Relaxed surfaces of Sr9In3O2 (P-3m1)

Miller indices refer to the conventional cell with roughly a = 7.5 Å, c = 9.2 Å. A slab's termination, or an adsorbate's site, needn't be the most stable one. Unless it was free, the lattice is the bulk crystal's, which may come from another functional.

A (10-10) slab (12 In, 8 O and 36 Sr atoms), relaxed in RPBE with the first 32 atoms held:
56
Lattice="7.634 0 0 0 18.7169 0 0 0 28.6224" pbc="T T F"
Sr 0 0 11.006
In 3.817 0 11.006
Sr 0 9.358 11.006
In 3.817 9.358 11.006
Sr 1.83 3.026 12.153
Sr 5.804 3.026 12.153
Sr 1.83 12.384 12.153
Sr 5.804 12.384 12.153
O 0 1.558 13.209
In 0 6.204 13.209
O 0 10.916 13.209
In 0 15.562 13.209
Sr 3.817 6.333 13.3
Sr 3.817 15.691 13.3
Sr 1.908 0 14.311
Sr 5.725 0 14.311
Sr 1.908 9.358 14.311
Sr 5.725 9.358 14.311
Sr 0 3.026 15.322
Sr 0 12.384 15.322
In 3.817 3.155 15.413
O 3.817 7.8 15.413
In 3.817 12.513 15.413
O 3.817 17.159 15.413
Sr 1.987 6.333 16.47
Sr 5.647 6.333 16.47
Sr 1.987 15.691 16.47
Sr 5.647 15.691 16.47
In 0 0 17.617
Sr 3.817 0 17.617
In 0 9.358 17.617
Sr 3.817 9.358 17.617
Sr 7.626 0.09 7.346
Sr 7.626 9.448 7.346
Sr 3.814 2.36 8.531
Sr 3.814 11.719 8.531
In 0.008 3.145 9.03
O 7.632 7.85 9.019
In 0.008 12.504 9.03
O 7.632 17.209 9.019
Sr 1.817 6.421 9.557
Sr 5.824 6.412 9.56
Sr 1.817 15.779 9.557
Sr 5.824 15.771 9.56
Sr 2.007 2.946 19.063
Sr 5.634 2.938 19.065
Sr 2.007 12.305 19.063
Sr 5.634 12.296 19.065
O 3.815 1.508 19.603
In 3.825 6.213 19.593
O 3.815 10.867 19.603
In 3.825 15.572 19.593
Sr 7.631 6.998 20.092
Sr 7.631 16.357 20.092
Sr 3.809 9.268 21.276
Sr 3.809 18.627 21.276

A (10-10) slab with N added as an adsorbate (12 In, 1 N, 8 O and 36 Sr atoms), relaxed in RPBE with the first 40 atoms held:
57
Lattice="7.634 0 0 0 18.7169 0 0 0 28.6224" pbc="T T F"
Sr 7.625 0.091 6.096
Sr 7.625 9.449 6.096
Sr 3.813 2.361 7.281
Sr 3.813 11.719 7.281
In 0.008 3.145 7.78
O 7.632 7.851 7.769
In 0.008 12.504 7.78
O 7.632 17.209 7.769
Sr 1.817 6.421 8.307
Sr 5.824 6.412 8.31
Sr 1.817 15.779 8.307
Sr 5.824 15.771 8.31
Sr 0 0 9.756
In 3.817 0 9.756
Sr 0 9.358 9.756
In 3.817 9.358 9.756
Sr 1.83 3.026 10.903
Sr 5.804 3.026 10.903
Sr 1.83 12.384 10.903
Sr 5.804 12.384 10.903
O 0 1.558 11.959
In 0 6.204 11.959
Sr 3.817 6.333 12.05
O 0 10.916 11.959
In 0 15.562 11.959
Sr 3.817 15.691 12.05
Sr 1.908 0 13.061
Sr 5.725 0 13.061
Sr 1.908 9.358 13.061
Sr 5.725 9.358 13.061
Sr 0 3.026 14.072
Sr 0 12.384 14.072
In 3.817 3.155 14.163
O 3.817 7.8 14.163
In 3.817 12.513 14.163
O 3.817 17.159 14.163
Sr 1.987 6.333 15.22
Sr 5.647 6.333 15.22
Sr 1.987 15.691 15.22
Sr 5.647 15.691 15.22
Sr 3.997 0.132 16.293
In 0.289 0.177 16.31
In 7.555 9.585 16.256
Sr 3.732 9.484 16.374
Sr 2.575 3.347 17.582
Sr 5.434 12.523 17.667
Sr 1.817 12.342 18.04
O 3.866 1.523 18.3
In 3.56 15.628 18.308
In 3.954 6.498 18.404
O 3.743 11.005 18.353
N 0.135 0.359 18.606
Sr 6.19 2.228 18.552
Sr 0.168 7.219 18.793
Sr 6.982 16.792 18.855
Sr 2.388 0.092 19.522
Sr 4.104 9.505 20.065

A (10-10) slab with N added as an adsorbate (12 In, 1 N, 8 O and 36 Sr atoms, net moment 0.4 μB), relaxed in RPBE with the first 40 atoms held:
57
Lattice="7.634 0 0 0 18.7169 0 0 0 28.6224" pbc="T T F"
Sr 7.625 0.091 6.096
Sr 7.625 9.449 6.096
Sr 3.813 2.361 7.281
Sr 3.813 11.719 7.281
In 0.008 3.145 7.78
O 7.632 7.851 7.769
In 0.008 12.504 7.78
O 7.632 17.209 7.769
Sr 1.817 6.421 8.307
Sr 5.824 6.412 8.31
Sr 1.817 15.779 8.307
Sr 5.824 15.771 8.31
Sr 0 0 9.756
In 3.817 0 9.756
Sr 0 9.358 9.756
In 3.817 9.358 9.756
Sr 1.83 3.026 10.903
Sr 5.804 3.026 10.903
Sr 1.83 12.384 10.903
Sr 5.804 12.384 10.903
O 0 1.558 11.959
In 0 6.204 11.959
Sr 3.817 6.333 12.05
O 0 10.916 11.959
In 0 15.562 11.959
Sr 3.817 15.691 12.05
Sr 1.908 0 13.061
Sr 5.725 0 13.061
Sr 1.908 9.358 13.061
Sr 5.725 9.358 13.061
Sr 0 3.026 14.072
Sr 0 12.384 14.072
In 3.817 3.155 14.163
O 3.817 7.8 14.163
In 3.817 12.513 14.163
O 3.817 17.159 14.163
Sr 1.987 6.333 15.22
Sr 5.647 6.333 15.22
Sr 1.987 15.691 15.22
Sr 5.647 15.691 15.22
In 0 0.114 16.134
Sr 3.816 0.182 16.341
Sr 3.812 9.496 16.334
In 7.627 9.679 16.306
N 0.001 4.928 16.605
Sr 1.92 3.287 17.466
Sr 5.721 3.288 17.468
Sr 1.992 12.457 17.833
Sr 5.613 12.476 17.804
O 3.817 1.794 18.16
In 3.816 6.44 18.336
Sr 0.006 6.669 18.345
O 3.816 11.018 18.341
In 3.812 15.835 18.409
Sr 7.631 16.636 18.77
Sr 3.835 0.406 19.937
Sr 3.849 9.405 19.99

A (10-10) slab (12 In, 8 O and 36 Sr atoms), relaxed in RPBE with the first 40 atoms held:
56
Lattice="7.634 0 0 0 18.7169 0 0 0 28.6224" pbc="T T F"
Sr 7.625 0.091 6.096
Sr 7.625 9.449 6.096
Sr 3.813 2.361 7.281
Sr 3.813 11.719 7.281
In 0.008 3.145 7.78
O 7.632 7.851 7.769
In 0.008 12.504 7.78
O 7.632 17.209 7.769
Sr 1.817 6.421 8.307
Sr 5.824 6.412 8.31
Sr 1.817 15.779 8.307
Sr 5.824 15.771 8.31
Sr 0 0 9.756
In 3.817 0 9.756
Sr 0 9.358 9.756
In 3.817 9.358 9.756
Sr 1.83 3.026 10.903
Sr 5.804 3.026 10.903
Sr 1.83 12.384 10.903
Sr 5.804 12.384 10.903
O 0 1.558 11.959
In 0 6.204 11.959
Sr 3.817 6.333 12.05
O 0 10.916 11.959
In 0 15.562 11.959
Sr 3.817 15.691 12.05
Sr 1.908 0 13.061
Sr 5.725 0 13.061
Sr 1.908 9.358 13.061
Sr 5.725 9.358 13.061
Sr 0 3.026 14.072
Sr 0 12.384 14.072
In 3.817 3.155 14.163
O 3.817 7.8 14.163
In 3.817 12.513 14.163
O 3.817 17.159 14.163
Sr 1.987 6.333 15.22
Sr 5.647 6.333 15.22
Sr 1.987 15.691 15.22
Sr 5.647 15.691 15.22
In 7.633 0.223 16.215
In 7.632 9.581 16.215
Sr 3.816 0.088 16.352
Sr 3.815 9.446 16.354
Sr 2.005 3.029 17.834
Sr 5.634 3.028 17.832
Sr 1.998 12.385 17.833
Sr 5.626 12.39 17.831
O 3.819 1.588 18.35
In 3.817 6.312 18.336
In 3.813 15.672 18.337
O 3.814 10.946 18.35
Sr 0.002 7.213 18.759
Sr 0.003 16.572 18.758
Sr 3.82 0 20.031
Sr 3.817 9.359 20.033

A (10-10) slab (12 In, 8 O and 36 Sr atoms), relaxed in r2SCAN with the first 24 atoms held:
56
Lattice="7.4675 0 0 0 18.3194 0 0 0 28.3341" pbc="T T F"
Sr 1.79 2.957 12.055
Sr 5.677 2.957 12.055
Sr 1.79 12.116 12.055
Sr 5.677 12.116 12.055
O 0 1.51 13.089
In 0 6.083 13.089
O 0 10.67 13.089
In 0 15.243 13.089
Sr 3.734 6.203 13.177
Sr 3.734 15.363 13.177
Sr 1.867 0 14.167
Sr 5.601 0 14.167
Sr 1.867 9.16 14.167
Sr 5.601 9.16 14.167
Sr 0 2.957 15.157
In 3.734 3.077 15.245
O 3.734 7.65 15.245
Sr 0 12.116 15.157
In 3.734 12.236 15.245
O 3.734 16.809 15.245
Sr 1.943 6.203 16.279
Sr 5.524 6.203 16.279
Sr 1.943 15.363 16.279
Sr 5.524 15.363 16.279
Sr 0.027 9.077 7.292
Sr 0.027 18.237 7.292
Sr 3.745 2.101 8.555
Sr 3.745 11.26 8.555
In 7.466 2.905 8.962
O 0 7.56 8.992
In 7.466 12.065 8.962
O 0 16.72 8.992
Sr 1.782 6.141 9.535
Sr 5.67 6.155 9.518
Sr 1.782 15.301 9.535
Sr 5.67 15.314 9.518
Sr 7.466 9.05 10.936
Sr 7.466 18.21 10.936
In 3.73 8.973 11.072
In 3.73 18.133 11.072
In 7.464 0.186 17.263
In 7.464 9.346 17.263
Sr 3.732 0.109 17.398
Sr 3.732 9.269 17.398
Sr 1.936 3.005 18.816
Sr 5.516 3.018 18.799
Sr 1.936 12.165 18.816
Sr 5.516 12.178 18.799
O 3.734 1.6 19.343
O 3.734 10.759 19.343
In 3.732 6.254 19.372
In 3.732 15.414 19.372
Sr 0.011 7.059 19.779
Sr 0.011 16.219 19.779
Sr 3.76 0.083 21.042
Sr 3.76 9.242 21.042

A (01-11) slab (12 In, 8 O and 36 Sr atoms), relaxed in r2SCAN with the first 24 atoms held:
56
Lattice="7.4675 0 0 0 22.4252 0 0 0 25.966" pbc="T T F"
Sr 1.79 0.668 11.13
Sr 5.677 0.668 11.13
Sr 1.943 11.88 11.13
Sr 5.524 11.88 11.13
O 0 6.207 11.231
O 3.734 17.42 11.231
Sr 0 8.581 12.086
In 3.734 8.73 12.089
Sr 3.734 19.794 12.086
In 0 19.943 12.089
Sr 1.867 5.595 12.983
Sr 5.601 5.595 12.983
Sr 1.867 16.808 12.983
Sr 5.601 16.808 12.983
In 0 2.46 13.877
Sr 3.734 2.609 13.88
In 3.734 13.672 13.877
Sr 0 13.821 13.88
O 3.734 4.983 14.734
O 0 16.196 14.734
Sr 1.943 10.522 14.836
Sr 5.524 10.522 14.836
Sr 1.79 21.735 14.836
Sr 5.677 21.735 14.836
Sr 3.735 2.052 7.824
Sr 0.001 13.265 7.824
Sr 3.734 10.713 8.179
Sr 0 21.925 8.179
In 7.466 9.932 8.858
In 3.732 21.144 8.858
Sr 1.834 6.89 9.56
Sr 5.633 6.889 9.56
Sr 1.899 18.102 9.56
Sr 5.567 18.102 9.56
O 0 1.23 9.722
O 3.734 12.443 9.722
Sr 0 3.606 10.16
Sr 3.734 14.819 10.16
In 3.734 3.942 10.497
In 0 15.155 10.497
In 0 7.248 15.469
In 3.734 18.461 15.469
Sr 3.734 7.584 15.806
Sr 0 18.796 15.806
O 3.734 9.96 16.244
O 0 21.172 16.244
Sr 1.899 4.301 16.406
Sr 5.567 4.3 16.406
Sr 1.834 15.513 16.406
Sr 5.633 15.513 16.406
In 3.732 1.258 17.108
In 7.466 12.471 17.108
Sr 0 0.477 17.787
Sr 3.734 11.69 17.787
Sr 0.001 9.138 18.142
Sr 3.735 20.35 18.142

A (10-13) slab (24 In, 16 O and 72 Sr atoms), relaxed in r2SCAN with the first 44 atoms held:
112
Lattice="7.4675 0 0 0 42.9094 0 0 0 26.444" pbc="T T F"
Sr 1.943 7.573 11.45
Sr 5.524 7.573 11.45
O 3.734 18.213 11.366
Sr 1.79 29.028 11.45
Sr 5.677 29.028 11.45
O 0 39.667 11.366
Sr 0 13.669 11.841
In 3.734 13.669 11.841
In 0 35.124 11.841
Sr 3.734 35.124 11.841
Sr 1.943 19.765 12.233
Sr 5.524 19.765 12.233
Sr 1.79 41.22 12.233
Sr 5.677 41.22 12.233
O 3.734 9.126 12.317
O 0 30.58 12.317
In 3.734 4.558 12.741
In 0 26.013 12.741
Sr 0 4.53 12.887
Sr 3.734 25.984 12.887
Sr 1.867 10.745 13.222
Sr 5.601 10.745 13.222
Sr 1.867 32.2 13.222
Sr 5.601 32.2 13.222
Sr 3.734 16.961 13.557
Sr 0 38.415 13.557
In 0 16.932 13.703
In 3.734 38.387 13.703
O 0 12.365 14.127
O 3.734 33.819 14.127
Sr 1.79 1.725 14.211
Sr 5.677 1.725 14.211
Sr 1.943 23.18 14.211
Sr 5.524 23.18 14.211
In 0 7.821 14.602
Sr 3.734 7.821 14.602
Sr 0 29.276 14.602
In 3.734 29.276 14.602
Sr 1.79 13.917 14.994
Sr 5.677 13.917 14.994
Sr 1.943 35.372 14.994
Sr 5.524 35.372 14.994
O 0 3.278 15.078
O 3.734 24.732 15.078
Sr 3.731 0.895 7.279
Sr 7.465 22.35 7.279
Sr 0 8.108 7.925
Sr 3.734 29.563 7.925
In 3.733 7.14 8.483
In 0 28.595 8.483
O 3.734 2.65 8.758
Sr 1.746 13.431 8.775
Sr 5.724 13.429 8.774
O 0 24.105 8.758
Sr 1.99 34.884 8.774
Sr 5.48 34.885 8.775
Sr 3.733 20.172 8.93
Sr -0.001 41.626 8.93
Sr 1.942 4.123 9.212
Sr 5.525 4.124 9.211
Sr 1.791 25.579 9.211
Sr 5.676 25.578 9.212
In 0 19.62 9.306
In 3.733 41.075 9.306
O 0 14.861 9.681
O 3.734 36.316 9.681
Sr 3.734 10.305 9.966
Sr 0 31.76 9.966
In 0.001 10.602 10.14
In 3.735 32.056 10.14
Sr 1.81 16.69 10.345
Sr 5.656 16.689 10.345
Sr 1.922 38.144 10.345
Sr 5.544 38.145 10.345
Sr 3.735 1.41 10.812
Sr 0.002 22.864 10.812
In 0.001 1.447 11.088
In 3.735 22.901 11.088
In 3.735 20.044 15.356
In 0.001 41.498 15.356
Sr 0.002 20.081 15.632
Sr 3.735 41.535 15.632
Sr 1.922 4.801 16.099
Sr 5.544 4.8 16.099
Sr 1.81 26.255 16.099
Sr 5.656 26.256 16.099
In 3.735 10.889 16.304
In 0.001 32.343 16.304
Sr 0 11.185 16.478
Sr 3.734 32.64 16.478
O 3.734 6.629 16.763
O 0 28.084 16.763
In 3.733 1.87 17.138
In 0 23.325 17.138
Sr 1.791 17.366 17.233
Sr 5.676 17.367 17.232
Sr 1.942 38.822 17.232
Sr 5.525 38.821 17.233
Sr -0.001 1.319 17.514
Sr 3.733 22.773 17.514
Sr 1.99 8.061 17.67
Sr 5.48 8.06 17.669
O 0 18.84 17.686
Sr 1.746 29.514 17.669
Sr 5.724 29.516 17.67
O 3.734 40.295 17.686
In 0 14.35 17.961
In 3.733 35.805 17.961
Sr 3.734 13.382 18.519
Sr 0 34.837 18.519
Sr 7.465 20.595 19.165
Sr 3.731 42.05 19.165

A (11-22) slab (24 In, 16 O and 72 Sr atoms), relaxed in r2SCAN with the first 44 atoms held:
112
Lattice="12.9341 0 0 0 23.6359 0 0 0 26.6136" pbc="T T F"
O 10.778 5.911 11.548
In 4.311 11.814 11.544
O 10.778 17.729 11.548
In 4.311 23.632 11.544
Sr 10.69 0.089 11.62
Sr 10.69 11.907 11.62
Sr 3.234 3.56 12.041
Sr 9.701 3.56 12.041
Sr 3.234 15.378 12.041
Sr 9.701 15.378 12.041
O 8.623 1.21 12.534
Sr 8.711 7.032 12.462
In 2.156 7.125 12.538
O 8.623 13.028 12.534
Sr 8.711 18.85 12.462
In 2.156 18.943 12.538
Sr 7.589 10.776 13.007
Sr 7.589 22.594 13.007
Sr 1.122 10.679 13.126
Sr 1.122 22.497 13.126
In 0 2.381 13.488
Sr 6.467 2.381 13.488
In 0 14.199 13.488
Sr 6.467 14.199 13.488
Sr 11.812 5.9 13.85
Sr 11.812 17.718 13.85
Sr 5.345 5.804 13.968
Sr 5.345 17.622 13.968
O 4.311 3.551 14.442
In 10.778 9.455 14.438
O 4.311 15.369 14.442
In 10.778 21.273 14.438
Sr 4.223 9.548 14.513
Sr 4.223 21.366 14.513
Sr 3.234 1.201 14.935
Sr 9.701 1.201 14.935
Sr 3.234 13.019 14.935
Sr 9.701 13.019 14.935
Sr 2.244 4.672 15.356
In 8.623 4.766 15.432
O 2.156 10.669 15.427
Sr 2.244 16.49 15.356
In 8.623 16.583 15.432
O 2.156 22.487 15.427
Sr 10.866 10.51 7.876
Sr 10.866 22.328 7.876
Sr 6.237 6.974 7.989
Sr 6.237 18.792 7.989
In 12.769 7.372 8.087
In 12.769 19.19 8.087
Sr 5.5 10.481 8.345
Sr 5.5 22.299 8.345
Sr 4.365 2.766 8.709
Sr 4.365 14.584 8.709
O 4.392 8.293 8.829
O 4.392 20.111 8.829
In 10.882 2.273 9.044
In 10.882 14.091 9.044
Sr 9.817 5.793 9.121
Sr 2.936 5.98 9.146
Sr 9.817 17.611 9.121
Sr 2.936 17.798 9.146
Sr 2.218 9.425 9.403
Sr 2.218 21.243 9.403
O 2.323 3.618 9.771
In 8.387 9.307 9.806
O 2.323 15.436 9.771
In 8.387 21.125 9.806
Sr 1.176 1.418 9.914
Sr 1.176 13.236 9.914
Sr 7.69 1.321 10.08
Sr 7.69 13.139 10.08
Sr 0.036 4.702 10.585
Sr 0.036 16.52 10.585
In 6.469 4.775 10.661
In 6.469 16.593 10.661
Sr 5.193 8.244 11.12
Sr 5.193 20.062 11.12
Sr 11.813 8.218 11.151
Sr 11.813 20.036 11.151
Sr 1.206 8.385 15.95
Sr 7.55 8.364 15.976
Sr 1.206 20.203 15.95
Sr 7.55 20.182 15.976
In 6.561 0.16 16.277
In 6.561 11.978 16.277
Sr 12.921 11.779 16.489
Sr 12.921 23.597 16.489
Sr 5.306 3.589 16.894
Sr 5.306 15.407 16.894
Sr 11.972 3.251 17.01
Sr 11.972 15.069 17.01
In 4.32 7.215 17.106
In 4.32 19.033 17.106
O 10.612 1.181 17.223
O 10.612 12.999 17.223
Sr 10.561 6.997 17.474
Sr 10.561 18.815 17.474
Sr 9.507 10.621 17.815
Sr 9.507 22.439 17.815
In 2.191 2.281 17.973
Sr 3.79 10.804 17.978
In 2.191 14.099 17.973
Sr 3.79 22.622 17.978
Sr 8.722 2.393 18.127
O 8.705 8.311 18.067
Sr 8.722 14.21 18.127
O 8.705 20.129 18.067
Sr 2.216 5.558 19.115
Sr 7.091 6.979 19.12
Sr 2.216 17.376 19.115
Sr 7.091 18.797 19.12

A (10-12) slab (18 In, 12 O and 54 Sr atoms), relaxed in r2SCAN with the first 32 atoms held:
84
Lattice="7.4675 0 0 0 31.698 0 0 0 26.6126" pbc="T T F"
Sr 1.867 13.226 11.438
Sr 5.601 13.226 11.438
Sr 1.867 29.075 11.438
Sr 5.601 29.075 11.438
In 3.734 7.05 12.041
O 0 14.979 12.047
In 3.734 22.899 12.041
O 0 30.828 12.047
Sr 0 7.047 12.19
Sr 0 22.896 12.19
Sr 1.79 0.809 12.63
Sr 5.677 0.809 12.63
Sr 1.79 16.658 12.63
Sr 5.677 16.658 12.63
In 0 10.587 13.306
Sr 3.734 10.587 13.306
In 0 26.436 13.306
Sr 3.734 26.436 13.306
Sr 1.79 4.517 13.983
Sr 5.677 4.517 13.983
Sr 1.79 20.366 13.983
Sr 5.677 20.366 13.983
Sr 0 14.127 14.422
Sr 0 29.976 14.422
O 0 6.196 14.566
In 3.734 14.125 14.571
O 0 22.045 14.566
In 3.734 29.974 14.571
Sr 1.867 7.949 15.175
Sr 5.601 7.949 15.175
Sr 1.867 23.798 15.175
Sr 5.601 23.798 15.175
Sr 2.577 2.581 7.792
Sr 2.577 18.43 7.792
Sr 6.068 5.071 8.347
Sr 3.677 12.841 8.311
Sr 6.068 20.92 8.347
Sr 3.677 28.69 8.311
O 3.844 4.383 8.536
O 3.844 20.232 8.536
In 7.376 12.306 8.659
In 7.376 28.155 8.659
Sr 2.41 6.205 8.98
Sr 2.41 22.054 8.98
Sr 7.337 15.819 9.453
Sr 7.337 31.668 9.453
In 3.715 0.041 9.849
In 3.715 15.89 9.849
Sr 5.384 9.728 10.095
Sr 5.384 25.577 10.095
Sr 1.794 9.948 10.277
Sr 1.794 25.797 10.277
Sr 3.97 3.577 10.804
O 3.686 11.48 10.765
Sr 3.97 19.426 10.804
O 3.686 27.329 10.765
In 0.255 3.492 10.879
In 0.255 19.341 10.879
In 0.255 1.833 15.733
In 0.255 17.682 15.733
Sr 3.97 1.749 15.809
O 3.686 9.695 15.847
Sr 3.97 17.598 15.809
O 3.686 25.544 15.847
Sr 1.794 11.227 16.336
Sr 1.794 27.076 16.336
Sr 5.384 11.447 16.518
Sr 5.384 27.296 16.518
In 3.715 5.285 16.764
In 3.715 21.134 16.764
Sr 7.337 5.356 17.16
Sr 7.337 21.205 17.16
Sr 2.41 14.97 17.633
Sr 2.41 30.819 17.633
In 7.376 8.869 17.954
In 7.376 24.718 17.954
O 3.844 0.943 18.076
O 3.844 16.792 18.076
Sr 6.068 0.255 18.265
Sr 3.677 8.334 18.302
Sr 6.068 16.104 18.265
Sr 3.677 24.183 18.302
Sr 2.577 2.745 18.821
Sr 2.577 18.594 18.821

A (11-21) slab (18 In, 12 O and 54 Sr atoms), relaxed in r2SCAN with the first 34 atoms held:
84
Lattice="12.9341 0 0 0 19.7829 0 0 0 25.2052" pbc="T T F"
In 2.156 1.44 10.59
In 8.623 11.331 10.59
Sr 3.234 7.777 11.158
Sr 9.701 7.777 11.158
Sr 3.234 17.669 11.158
Sr 9.701 17.669 11.158
In 10.778 4.224 11.725
In 4.311 14.115 11.725
Sr 4.223 4.335 11.77
Sr 10.69 14.226 11.77
Sr 11.812 0.653 12.203
Sr 5.345 10.544 12.203
Sr 5.345 0.595 12.344
O 2.156 5.674 12.316
Sr 11.812 10.486 12.344
O 8.623 15.566 12.316
Sr 0 7.073 12.886
In 6.467 7.073 12.886
In 0 16.964 12.886
Sr 6.467 16.964 12.886
Sr 1.122 3.659 13.428
Sr 7.589 13.55 13.428
O 10.778 8.471 13.456
O 4.311 18.363 13.456
Sr 7.589 3.601 13.57
Sr 1.122 13.493 13.57
In 8.623 0.03 14.048
Sr 8.711 9.811 14.002
In 2.156 9.922 14.048
Sr 2.244 19.702 14.002
Sr 3.234 6.368 14.615
Sr 9.701 6.368 14.615
Sr 3.234 16.259 14.615
Sr 9.701 16.259 14.615
Sr 2.187 7.769 7.251
Sr 8.654 17.66 7.251
Sr 9.383 9.099 7.85
Sr 2.916 18.99 7.85
Sr 10.87 5.862 8.369
Sr 4.403 15.753 8.369
Sr 4.984 2.277 8.564
Sr 11.451 12.168 8.564
In 4.411 5.642 8.672
In 10.878 15.534 8.672
Sr 12.058 1.843 8.787
Sr 5.591 11.734 8.787
O 8.815 7.11 8.971
O 2.348 17.001 8.971
Sr 6.274 8.326 9.433
In 12.697 8.682 9.382
Sr 12.741 18.218 9.433
In 6.23 18.574 9.382
Sr 7.658 5.111 9.811
Sr 1.191 15.003 9.811
Sr 1.24 4.887 9.996
Sr 7.707 14.779 9.996
O 10.928 0.056 10.09
O 4.46 9.948 10.09
Sr 8.756 1.207 10.294
Sr 2.289 11.099 10.294
In 4.548 2.758 15.015
In 11.015 12.649 15.015
Sr 10.741 3.164 15.419
Sr 4.274 13.055 15.419
O 8.521 4.137 15.688
O 2.054 14.028 15.688
Sr 11.834 9.035 15.834
Sr 5.367 18.927 15.834
In 0.112 5.611 16.128
Sr 5.096 9.203 16.055
In 6.579 15.503 16.128
Sr 11.563 19.094 16.055
Sr 6.349 5.756 16.419
Sr 12.816 15.647 16.419
O 4.326 7.077 16.66
O 10.793 16.969 16.66
Sr 7.583 2.196 16.774
Sr 1.116 12.088 16.774
In 8.411 8.795 17.06
In 1.944 18.687 17.06
Sr 1.988 2.588 17.192
Sr 8.455 12.479 17.192
Sr 2.467 7.186 17.997
Sr 8.934 17.077 17.997

A (11-21) slab (18 In, 12 O and 54 Sr atoms, net moment 3.9 μB), relaxed in r2SCAN with the first 32 atoms held:
84
Lattice="12.9341 0 0 0 19.7829 0 0 0 25.7726" pbc="T T F"
Sr 3.234 9.187 11.158
Sr 9.701 9.187 11.158
Sr 3.234 19.078 11.158
Sr 9.701 19.078 11.158
In 4.311 5.633 11.725
In 10.778 15.524 11.725
Sr 10.69 5.744 11.77
Sr 4.223 15.636 11.77
Sr 5.345 2.062 12.203
Sr 11.812 11.954 12.203
Sr 11.812 2.004 12.344
O 8.623 7.084 12.316
Sr 5.345 11.896 12.344
O 2.156 16.975 12.316
In 0 8.482 12.886
Sr 6.467 8.482 12.886
Sr 0 18.374 12.886
In 6.467 18.374 12.886
Sr 7.589 5.068 13.428
Sr 1.122 14.96 13.428
O 4.311 9.881 13.456
O 10.778 19.772 13.456
Sr 1.122 5.011 13.57
Sr 7.589 14.902 13.57
Sr 8.711 1.329 14.002
In 2.156 1.44 14.048
Sr 2.244 11.22 14.002
In 8.623 11.331 14.048
Sr 3.234 7.777 14.615
Sr 9.701 7.777 14.615
Sr 3.234 17.669 14.615
Sr 9.701 17.669 14.615
Sr 2.237 19.203 7.267
Sr 4.012 8.487 7.739
Sr 9.289 0.62 7.841
Sr 10.844 17.208 8.344
Sr 11.517 3.571 8.573
Sr 4.463 13.155 8.573
In 4.338 16.838 8.606
Sr 5.344 3.332 8.842
In 11.068 6.945 8.767
Sr 11.965 13.233 8.933
O 8.764 18.401 8.963
O 2.189 8.499 9.105
In 12.698 0.137 9.418
Sr 0.138 9.765 9.369
Sr 6.216 19.628 9.435
In 6.395 9.97 9.642
Sr 1.451 6.355 9.696
Sr 7.594 16.369 9.735
Sr 7.588 6.492 9.902
Sr 1.219 16.232 9.997
O 4.388 1.444 10.119
O 10.896 11.406 10.084
Sr 8.709 12.479 10.322
Sr 2.202 2.529 10.431
In 8.505 2.842 10.506
In 1.967 12.737 10.789
In 4.5 14.118 14.983
In 10.896 4.231 15.267
Sr 4.265 4.544 15.341
Sr 10.692 14.377 15.451
O 2.079 5.629 15.654
O 8.505 15.45 15.689
Sr 5.248 10.624 15.776
Sr 11.813 0.58 15.87
Sr 11.807 10.487 16.038
Sr 5.016 0.718 16.077
In 0.072 16.886 16.13
Sr 0.251 7.228 16.337
In 6.703 6.936 16.355
Sr 6.329 17.09 16.404
O 4.279 18.357 16.668
O 10.637 8.454 16.81
Sr 7.437 13.623 16.84
Sr 1.123 3.741 16.93
In 8.333 0.128 17.005
Sr 7.885 3.502 17.2
In 2.129 10.017 17.167
Sr 2.004 13.7 17.2
Sr 8.557 9.648 17.429
Sr 10.112 6.452 17.932
Sr 2.455 18.368 18.034
Sr 4.23 7.652 18.505

A (01-12) slab (18 In, 12 O and 54 Sr atoms), relaxed in r2SCAN with the first 40 atoms held:
84
Lattice="7.4675 0 0 0 31.698 0 0 0 26.6126" pbc="T T F"
Sr 1.79 2.653 11.333
Sr 5.677 2.653 11.333
Sr 1.79 18.502 11.333
Sr 5.677 18.502 11.333
Sr 1.867 7.916 11.438
Sr 5.601 7.916 11.438
Sr 1.867 23.765 11.438
Sr 5.601 23.765 11.438
Sr 1.943 13.18 11.542
Sr 5.524 13.18 11.542
Sr 1.943 29.029 11.542
Sr 5.524 29.029 11.542
In 0 0.003 13.287
In 0 5.259 13.325
Sr 3.734 5.4 13.278
O 3.734 7.923 13.293
In 0 10.555 13.306
Sr 3.734 10.555 13.306
O 3.734 13.187 13.32
Sr 3.734 15.71 13.334
In 0 15.852 13.287
In 0 21.108 13.325
Sr 3.734 21.249 13.278
O 3.734 23.772 13.293
In 0 26.404 13.306
Sr 3.734 26.404 13.306
O 3.734 29.036 13.32
Sr 3.734 31.559 13.334
Sr 1.943 7.931 15.071
Sr 5.524 7.931 15.071
Sr 1.943 23.78 15.071
Sr 5.524 23.78 15.071
Sr 1.867 13.194 15.175
Sr 5.601 13.194 15.175
Sr 1.867 29.043 15.175
Sr 5.601 29.043 15.175
Sr 1.79 2.608 15.279
Sr 5.677 2.608 15.279
Sr 1.79 18.457 15.279
Sr 5.677 18.457 15.279
Sr 3.734 2.813 7.772
Sr 3.734 18.662 7.772
Sr 1.873 7.818 7.857
Sr 5.585 7.816 7.859
Sr 1.873 23.667 7.857
Sr 5.585 23.665 7.859
Sr 0.001 0.344 9.177
Sr 0.001 16.193 9.177
Sr 0 4.948 9.341
Sr 0 20.797 9.341
O 7.464 8.025 9.402
O 7.464 23.874 9.402
In 3.732 10.329 9.625
Sr 7.465 10.524 9.55
In 3.732 26.178 9.625
Sr 7.465 26.373 9.55
In 3.733 5.465 9.66
In 3.733 21.314 9.66
O 0 2.62 9.812
O 0 18.469 9.812
In 3.732 0.062 9.869
In 3.732 15.911 9.869
In 3.732 5.2 16.744
In 3.732 21.049 16.744
O 0 2.641 16.801
O 0 18.49 16.801
In 3.732 10.781 16.988
In 3.733 15.646 16.953
In 3.732 26.63 16.988
In 3.733 31.494 16.953
Sr 7.465 10.587 17.062
Sr 7.465 26.436 17.062
O 7.464 13.086 17.21
O 7.464 28.935 17.21
Sr 0 0.313 17.271
Sr 0 16.162 17.271
Sr 0.001 4.918 17.435
Sr 0.001 20.767 17.435
Sr 3.734 2.448 18.84
Sr 1.873 13.292 18.756
Sr 5.585 13.295 18.754
Sr 3.734 18.297 18.84
Sr 1.873 29.141 18.756
Sr 5.585 29.144 18.754
